Relaxed structures: Fm-3m Au(111) on F-43m CuI(111)A

9 cells of Au(111) on 4 of CuI(111)A, with [01-1] along [10-1]; the film is strained by −3.0% and −3.0% in the plane and +4.0% along its normal. The learned potential PET-MAD placed the film on the substrate, for up to three pairs of terminations. DFT then relaxed up to 6 Å on each side of the interface, with the rest of the substrate held and the rest of the film rigid, and the same atoms of each slab alone.

The interface (Au45Cu28I28), relaxed in r2SCAN+rVV10:
101
Lattice="8.4643 0 0 -4.2321 7.3303 0 0 0 48" pbc="T T F"
I 0.008 2.386 6.983
I 4.242 2.436 7.024
I -2.156 6.129 6.994
I 2.171 6.13 6.996
Cu 4.243 0.012 7.895
Cu 2.15 3.647 7.898
Cu 6.337 3.645 7.901
Cu 0.01 0.001 8.024
Cu 0.01 4.877 7.963
I 4.23 0.011 10.534
I 2.123 3.66 10.533
I 6.338 3.66 10.534
I -0.001 0.001 10.58
Cu 2.116 1.222 11.378
Cu 6.348 1.222 11.378
Cu 0 4.887 11.378
Cu 4.232 4.887 11.378
I 2.116 1.222 13.97
I 6.348 1.222 13.97
I 0 4.887 13.97
I 4.232 4.887 13.97
Cu 0 2.443 14.834
Cu 4.232 2.443 14.834
Cu -2.116 6.109 14.834
Cu 2.116 6.109 14.834
I 0 2.443 17.425
I 4.232 2.443 17.425
I -2.116 6.109 17.425
I 2.116 6.109 17.425
Cu 0 0 18.289
Cu 4.232 0 18.289
Cu -2.116 3.665 18.289
Cu 2.116 3.665 18.289
I 0 0 20.881
I 4.232 0 20.881
I -2.116 3.665 20.881
I 2.116 3.665 20.881
Cu 2.116 1.222 21.745
Cu 6.348 1.222 21.745
Cu 0 4.887 21.745
Cu 4.232 4.887 21.745
I 2.112 1.245 24.335
I 6.327 1.244 24.334
I -0.014 4.903 24.315
I 4.219 4.892 24.334
Cu -0.009 2.47 25.199
Cu -2.114 6.117 25.193
Cu 2.096 6.116 25.192
Cu 4.225 2.456 25.277
I -2.222 6.193 27.743
I 2.157 6.192 27.741
I -0.032 2.406 27.75
I 4.201 2.48 27.848
Cu -1.922 3.842 28.833
Cu -0.03 7.094 28.837
Cu 1.8 3.878 28.862
Au -0.022 4.943 30.734
Au -0.018 0.056 31.047
Au 2.79 0.065 31.014
Au 5.638 0.061 31.004
Au -1.425 2.485 31.009
Au 1.391 2.49 31.038
Au 4.211 2.504 31.003
Au -2.853 4.951 31.011
Au 2.809 4.95 31.03
Au 1.454 0.849 33.495
Au 4.271 0.849 33.488
Au 7.086 0.854 33.484
Au 0.033 3.304 33.483
Au 2.861 3.293 33.504
Au 5.683 3.294 33.488
Au -1.36 5.73 33.464
Au 1.438 5.737 33.483
Au 4.274 5.733 33.493
Au 0.134 1.621 35.948
Au 2.955 1.621 35.948
Au 5.777 1.621 35.948
Au -1.277 4.064 35.948
Au 1.545 4.064 35.948
Au 4.366 4.064 35.948
Au -2.687 6.508 35.948
Au 0.134 6.508 35.948
Au 2.955 6.508 35.948
Au -1.272 2.432 38.424
Au 1.55 2.432 38.424
Au 4.371 2.432 38.424
Au -2.682 4.876 38.424
Au 0.139 4.876 38.424
Au 2.961 4.876 38.424
Au -4.093 7.319 38.424
Au -1.272 7.319 38.424
Au 1.55 7.319 38.424
Au 1.55 0.805 40.964
Au 4.371 0.805 40.964
Au 7.192 0.805 40.964
Au 0.139 3.249 40.964
Au 2.96 3.249 40.964
Au 5.782 3.249 40.964
Au -1.272 5.692 40.964
Au 1.55 5.692 40.964
Au 4.371 5.692 40.964

The strained slab of Fm-3m Au(111) alone (Au45), relaxed in r2SCAN+rVV10:
45
Lattice="8.4643 0 0 -4.2321 7.3303 0 0 0 24" pbc="T T F"
Au -0.049 0.091 7.049
Au 2.773 0.091 7.049
Au 5.594 0.091 7.049
Au -1.459 2.534 7.049
Au 1.362 2.534 7.05
Au 4.184 2.534 7.049
Au -2.87 4.978 7.049
Au -0.049 4.978 7.049
Au 2.773 4.978 7.049
Au 1.394 0.898 9.54
Au 4.215 0.898 9.539
Au 7.036 0.898 9.539
Au -0.017 3.342 9.539
Au 2.804 3.342 9.539
Au 5.626 3.342 9.539
Au -1.428 5.785 9.539
Au 1.393 5.785 9.539
Au 4.215 5.785 9.539
Au 0.035 1.696 12.005
Au 2.857 1.696 12.005
Au 5.678 1.696 12.005
Au -1.375 4.14 12.005
Au 1.446 4.14 12.005
Au 4.268 4.14 12.005
Au -2.786 6.583 12.005
Au 0.035 6.583 12.005
Au 2.857 6.583 12.005
Au 0.04 0.065 14.482
Au 2.862 0.065 14.482
Au 5.683 0.065 14.482
Au -1.37 2.508 14.482
Au 1.451 2.508 14.482
Au 4.273 2.508 14.482
Au -2.781 4.951 14.482
Au 0.04 4.951 14.482
Au 2.862 4.951 14.482
Au 1.451 0.881 17.021
Au 4.272 0.881 17.021
Au 7.094 0.881 17.021
Au 0.04 3.324 17.021
Au 2.862 3.324 17.021
Au 5.683 3.324 17.021
Au -1.371 5.768 17.021
Au 1.451 5.768 17.021
Au 4.272 5.768 17.021

The interface (Au45Cu28I28), relaxed in r2SCAN+rVV10:
101
Lattice="8.4643 0 0 -4.2321 7.3303 0 0 0 50.4" pbc="T T F"
I 4.236 2.362 6.9
I -2.043 6.137 6.912
I 2.057 6.149 6.901
Cu 0.008 7.326 7.943
Cu 2.944 4.139 8.159
Cu 5.535 4.125 8.164
Cu 4.237 6.387 8.16
I 0.004 0.03 10.527
I 4.235 -0.001 10.51
I -2.086 3.651 10.529
I 2.096 3.652 10.525
Cu 4.24 4.886 11.307
Cu 2.148 1.207 11.364
Cu 6.328 1.204 11.364
Cu 0.007 4.917 11.366
I 2.116 1.222 13.948
I 6.348 1.222 13.948
I 0 4.887 13.948
I 4.232 4.887 13.948
Cu 0 2.443 14.812
Cu 4.232 2.443 14.812
Cu -2.116 6.109 14.812
Cu 2.116 6.109 14.812
I 0 2.443 17.404
I 4.232 2.443 17.404
I -2.116 6.109 17.404
I 2.116 6.109 17.404
Cu 0 0 18.268
Cu 4.232 0 18.268
Cu -2.116 3.665 18.268
Cu 2.116 3.665 18.268
I 0 0 20.86
I 4.232 0 20.86
I -2.116 3.665 20.86
I 2.116 3.665 20.86
Cu 2.116 1.222 21.723
Cu 6.348 1.222 21.723
Cu 0 4.887 21.723
Cu 4.232 4.887 21.723
I 2.116 1.222 24.315
I 6.348 1.222 24.315
I 0 4.887 24.315
I 4.232 4.887 24.315
Cu 0.022 2.365 25.339
Cu 2.198 6.121 25.319
Cu 4.312 2.412 25.421
Cu -2.063 6.063 25.399
Cu 3.572 0.35 26.896
Cu 7.878 0.328 26.941
Cu 5.747 4.041 26.959
I 1.481 6.496 27.75
I -0.616 2.779 27.797
I 3.714 2.739 27.894
I -2.741 6.462 27.903
Cu 1.53 4.009 28.456
I 1.904 4.094 30.903
Au 4.842 0.801 33.498
Au 6.252 3.243 33.498
Au -0.808 5.691 33.527
Au 4.851 5.688 33.549
Au 2.024 0.79 33.551
Au 7.661 0.801 33.554
Au 0.584 3.228 33.618
Au 3.458 3.228 33.605
Au 2.022 5.719 33.628
Au 0.676 1.584 36.048
Au 3.499 1.581 36.045
Au 6.316 1.587 36.046
Au -0.741 4.034 36.043
Au 4.912 4.029 36.046
Au 0.667 6.474 36.048
Au 2.088 4.027 36.054
Au -2.144 6.47 36.061
Au 3.5 6.472 36.052
Au -0.63 2.35 38.516
Au 2.191 2.35 38.516
Au 5.012 2.35 38.516
Au -2.041 4.793 38.516
Au 0.78 4.793 38.516
Au 3.602 4.793 38.516
Au -3.452 7.237 38.516
Au -0.63 7.237 38.516
Au 2.191 7.237 38.516
Au 2.196 0.718 40.993
Au 5.017 0.718 40.993
Au 7.839 0.718 40.993
Au 0.785 3.162 40.993
Au 3.607 3.162 40.993
Au 6.428 3.162 40.993
Au -0.625 5.605 40.993
Au 2.196 5.605 40.993
Au 5.017 5.605 40.993
Au 0.785 1.534 43.532
Au 3.606 1.534 43.532
Au 6.428 1.534 43.532
Au -0.626 3.978 43.532
Au 2.196 3.978 43.532
Au 5.017 3.978 43.532
Au -2.036 6.421 43.532
Au 0.785 6.421 43.532
Au 3.606 6.421 43.532
